Relaxed surfaces of S3Y8P5Cu (P63/mmc)

Miller indices refer to the conventional cell with roughly a = 4.0 Å, c = 52.3 Å. A slab's termination, or an adsorbate's site, needn't be the most stable one. Unless it was free, the lattice is the bulk crystal's, which may come from another functional.

A (0001) slab (4 Cu, 20 P, 12 S and 32 Y atoms), relaxed in r2SCAN:
68
Lattice="3.9634 0 0 0 6.8648 0 0 0 68.5373" pbc="T T F"
S 0 0.073 7.778
Y 1.982 5.846 9.209
Y 0 2.192 9.336
P 0 4.58 10.834
P 1.982 1.145 10.916
Y 1.982 3.457 12.422
Y 0 6.84 12.474
S 0 2.299 14.115
S 1.982 5.713 14.135
Y 1.982 1.147 15.824
Y 0 4.577 15.819
P 0 0.003 17.364
P 1.982 3.433 17.366
Y 0 2.289 18.956
Y 1.982 5.724 18.954
P 1.982 1.146 20.949
Cu 0 0.002 20.953
Cu 1.982 3.433 20.953
P 0 4.579 20.952
Y 0 2.291 22.948
Y 1.982 5.722 22.947
P 0 0.002 24.537
P 1.982 3.434 24.538
Y 1.982 1.146 26.074
Y 0 4.578 26.074
S 0 2.29 27.782
S 1.982 5.723 27.783
Y 0 0.002 29.457
Y 1.982 3.434 29.457
P 1.982 1.146 31.023
P 0 4.578 31.024
Y 0 2.29 32.59
Y 1.982 5.722 32.59
S 0 0 34.269
S 1.982 3.432 34.269
Y 1.982 1.142 35.947
Y 0 4.575 35.947
P 0 2.287 37.514
P 1.982 5.719 37.514
Y 1.982 3.431 39.08
Y 0 6.863 39.081
S 1.982 1.142 40.755
S 0 4.575 40.755
Y 0 2.286 42.464
Y 1.982 5.719 42.463
P 1.982 3.431 44.001
P 0 6.863 44
Y 1.982 1.142 45.59
Y 0 4.575 45.59
P 0 2.287 47.588
Cu 1.982 3.43 47.585
P 1.982 5.719 47.586
Cu 0 6.864 47.584
Y 1.982 1.144 49.581
Y 0 4.573 49.583
P 0 0 51.171
P 1.982 3.43 51.173
Y 0 2.286 52.714
Y 1.982 5.721 52.719
S 1.982 1.133 54.422
S 0 4.585 54.403
Y 1.982 3.458 56.064
Y 0 6.84 56.115
P 0 2.288 57.621
P 1.982 5.718 57.704
Y 1.982 1.24 59.201
Y 0 4.452 59.328
S 1.982 3.36 60.759

A (0001) slab (2 Cu, 10 P, 6 S and 16 Y atoms), relaxed in r2SCAN with the first 28 atoms held:
34
Lattice="3.9634 0 0 -1.9817 3.4324 0 0 0 66.831" pbc="T T F"
Y 1.982 1.144 12.455
S 0 0 14.13
Y 0 2.288 15.806
P 1.982 1.144 17.374
Y 0 0 18.947
S 0 2.288 20.611
Y 1.982 1.144 22.317
P 0 0 23.856
Y 0 2.288 25.442
Cu 0 0 27.44
P 1.982 1.144 27.44
Y 0 2.288 29.438
P 0 0 31.024
Y 1.982 1.144 32.562
S 0 2.288 34.269
Y 0 0 35.933
P 1.982 1.144 37.505
Y 0 2.288 39.073
S 0 0 40.749
Y 1.982 1.144 42.425
P 0 2.288 43.993
Y 0 0 45.565
S 1.982 1.144 47.23
Y 0 2.288 48.936
P 0 0 50.474
Y 1.982 1.144 52.061
Cu 0 0 54.058
P 0 2.288 54.058
S 1.982 1.144 7.832
Y 0 0 9.087
P 0 2.288 10.986
Y 1.982 1.144 56.046
P 0 0 57.642
Y 0 2.288 59.153

A (10-12) slab (6 Cu, 30 P, 18 S and 48 Y atoms), relaxed in r2SCAN with the first 42 atoms held:
102
Lattice="3.9634 0 0 0 53.6781 0 0 0 25.5126" pbc="T T F"
Y 1.982 27.331 10.75
Y 1.982 10.194 10.847
P 0 2.047 10.95
Y 0 20.746 11.054
P 0 39.015 11.103
Y 1.982 47.585 11.054
Y 1.982 14.157 11.358
S 1.982 32.096 11.364
Y 0 6.949 11.582
S 0 25.522 11.67
S 1.982 52.361 11.67
Y 0 44.095 11.758
S 1.982 18.949 11.976
Y 1.982 36.887 11.982
P 0 12.029 12.237
Y 1.982 3.46 12.286
Y 0 30.299 12.286
P 0 48.998 12.39
Y 1.982 40.85 12.493
Y 1.982 23.714 12.591
P 1.982 8.328 12.914
Y 0 17.11 12.893
P 0 35.167 12.914
Y 0 0.199 13.019
S 1.982 45.641 13.111
P 1.982 28.593 13.22
Cu 1.982 11.883 13.372
Cu 0 38.722 13.372
P 0 22.012 13.525
S 0 4.964 13.634
Y 1.982 50.406 13.725
P 1.982 15.438 13.831
P 0 42.277 13.831
Y 1.982 33.495 13.852
Y 0 26.892 14.154
Y 0 9.755 14.251
P 1.982 1.608 14.354
Y 1.982 20.307 14.458
P 1.982 38.576 14.507
Y 0 47.146 14.458
Y 0 13.718 14.762
S 0 31.657 14.768
P 1.982 39.479 7.784
Y 0 47.806 7.797
Y 0 14.43 8.132
S 0 32.379 8.124
Y 1.982 7.242 8.38
Y 1.982 44.631 8.42
S 0 52.902 8.418
S 1.982 25.808 8.491
Y 0 37.554 8.52
S 0 19.284 8.745
P 1.982 12.702 8.889
Y 0 41.151 8.914
P 1.982 49.34 8.861
Y 0 4.03 8.991
Y 1.982 30.824 8.961
Y 0 24.242 9.256
P 0 8.794 9.428
P 1.982 35.775 9.391
Y 1.982 17.732 9.476
Y 1.982 0.5 9.59
P 0 29.036 9.822
S 0 46.021 9.795
Cu 0 12.224 9.943
Cu 1.982 39.174 10.03
P 1.982 22.451 10.127
Y 0 50.82 10.152
S 1.982 5.392 10.339
Y 0 34.006 10.254
P 1.982 42.68 10.338
P 0 15.878 10.4
S 1.982 25.067 15.009
S 0 51.901 14.957
Y 1.982 6.445 15.158
S 0 18.422 15.386
Y 0 36.483 15.403
P 1.982 11.602 15.638
Y 1.982 43.601 15.582
Y 1.982 29.829 15.73
Y 0 40.485 15.801
P 1.982 48.64 15.871
Y 0 23.255 16.019
Y 0 2.952 16.079
S 0 45.179 16.314
P 1.982 34.77 16.402
P 0 8.059 16.45
Y 1.982 16.318 16.514
Y 1.982 53.446 16.458
P 0 28.125 16.728
Cu 1.982 38.939 16.838
S 1.982 4.524 16.904
Y 0 50.117 16.938
Cu 0 12.139 16.97
P 1.982 21.527 17.032
Y 0 33.022 17.066
P 0 14.62 17.255
P 1.982 41.286 17.332
Y 1.982 26.359 17.357
Y 1.982 9.641 17.451
Y 0 19.772 17.656
P 0 0.847 17.77

A (10-13) slab (8 Cu, 40 P, 24 S and 64 Y atoms), relaxed in r2SCAN with the first 52 atoms held:
136
Lattice="3.9634 0 0 1.9817 54.224 0 0 0 28.6982" pbc="T T F"
S 3.963 4.19 11.851
Y 3.963 16.358 11.874
Cu 1.982 11.112 12.024
Y 1.982 22.968 11.987
Y 1.982 46.888 11.952
Y 3.963 29.559 12.096
Y 1.982 36.154 12.207
P 1.982 0.795 12.359
Y 3.963 43.362 12.435
P 1.982 14.631 12.705
Y 3.963 8.933 12.768
P 3.963 21.211 12.812
P 1.982 27.798 12.921
S 1.982 51.617 12.867
P 3.963 34.379 13.029
Y 1.982 40.077 12.965
Y 1.982 5.648 13.298
P 3.963 48.215 13.374
Y 3.963 12.856 13.527
Y 1.982 19.45 13.637
Y 3.963 26.041 13.747
Cu 3.963 37.898 13.709
Y 3.963 2.121 13.781
Y 1.982 32.651 13.86
S 1.982 44.82 13.883
P 1.982 10.677 14.271
Y 3.963 53.045 14.308
S 3.963 17.599 14.444
P 3.963 41.417 14.39
S 1.982 24.179 14.552
P 3.963 6.941 14.714
S 3.963 30.759 14.659
P 1.982 37.681 14.833
Y 1.982 49.537 14.795
S 1.982 3.538 15.221
Y 1.982 15.706 15.244
Y 3.963 46.237 15.322
Cu 3.963 10.46 15.394
Y 3.963 22.316 15.357
Y 1.982 28.907 15.466
Y 3.963 35.502 15.576
P 3.963 0.143 15.729
Y 1.982 42.71 15.805
Y 1.982 8.281 16.138
P 3.963 13.979 16.075
P 1.982 20.559 16.182
S 3.963 50.965 16.237
P 3.963 27.146 16.291
Y 3.963 39.425 16.335
P 1.982 33.727 16.399
Y 3.963 4.996 16.668
P 1.982 47.563 16.744
P 3.963 43.071 7.631
P 3.963 8.904 7.925
S 3.963 18.697 7.857
S 1.982 25.345 7.947
S 3.963 31.964 8.046
P 1.982 38.985 8.182
Y 1.982 50.741 8.212
S 1.982 5.022 8.564
Cu 3.963 11.136 8.618
Y 1.982 17.1 8.585
Y 3.963 47.503 8.643
Y 3.963 23.758 8.673
Y 1.982 30.391 8.789
Y 3.963 37.138 8.836
P 3.963 1.373 9.004
Y 1.982 44.041 9.042
Y 3.963 40.842 9.091
P 3.963 15.225 9.272
P 1.982 21.918 9.406
Y 3.963 6.398 9.529
Y 1.982 9.511 9.541
P 3.963 28.532 9.514
S 3.963 52.139 9.47
P 1.982 35.234 9.575
P 1.982 48.813 10.018
Y 1.982 2.788 10.077
Y 3.963 20.144 10.108
Y 1.982 13.521 10.157
Y 1.982 26.768 10.215
Y 3.963 33.452 10.281
Cu 1.982 38.703 10.429
S 3.963 45.51 10.589
Y 1.982 53.76 10.779
P 3.963 11.453 10.912
P 1.982 42.018 10.964
S 1.982 18.257 11.077
S 3.963 24.866 11.185
S 1.982 31.48 11.287
P 1.982 7.572 11.382
Y 3.963 50.168 11.41
P 3.963 38.347 11.511
Y 1.982 12.2 16.875
Y 3.963 18.768 16.986
Cu 1.982 37.216 17.033
Y 1.982 25.355 17.097
Y 1.982 1.491 17.172
Y 3.963 31.982 17.203
S 3.963 44.167 17.231
P 3.963 10.003 17.586
Y 1.982 52.432 17.692
S 1.982 16.888 17.772
P 1.982 40.711 17.783
S 3.963 23.496 17.86
S 1.982 30.098 17.974
P 3.963 37.012 18.118
P 1.982 6.293 18.184
Y 3.963 48.841 18.309
S 3.963 2.906 18.528
Cu 1.982 9.803 18.656
Y 3.963 14.946 18.666
Y 1.982 21.622 18.731
Y 3.963 28.209 18.836
Y 1.982 34.858 18.961
Y 1.982 45.651 19.066
P 3.963 53.78 19.103
Y 3.963 42.228 19.164
Y 3.963 7.767 19.647
P 1.982 13.223 19.565
P 3.963 19.852 19.635
Y 1.982 38.602 19.628
S 1.982 50.448 19.62
P 1.982 26.455 19.747
P 3.963 33.069 19.846
Y 1.982 4.192 19.923
P 3.963 47.028 20.135
Y 1.982 18.067 20.154
Y 3.963 11.334 20.254
Y 3.963 24.66 20.257
Y 1.982 31.291 20.362
Y 3.963 0.897 20.479
Cu 3.963 36.717 20.473
S 1.982 43.3 20.481
P 1.982 9.381 20.883
Y 3.963 51.823 20.884
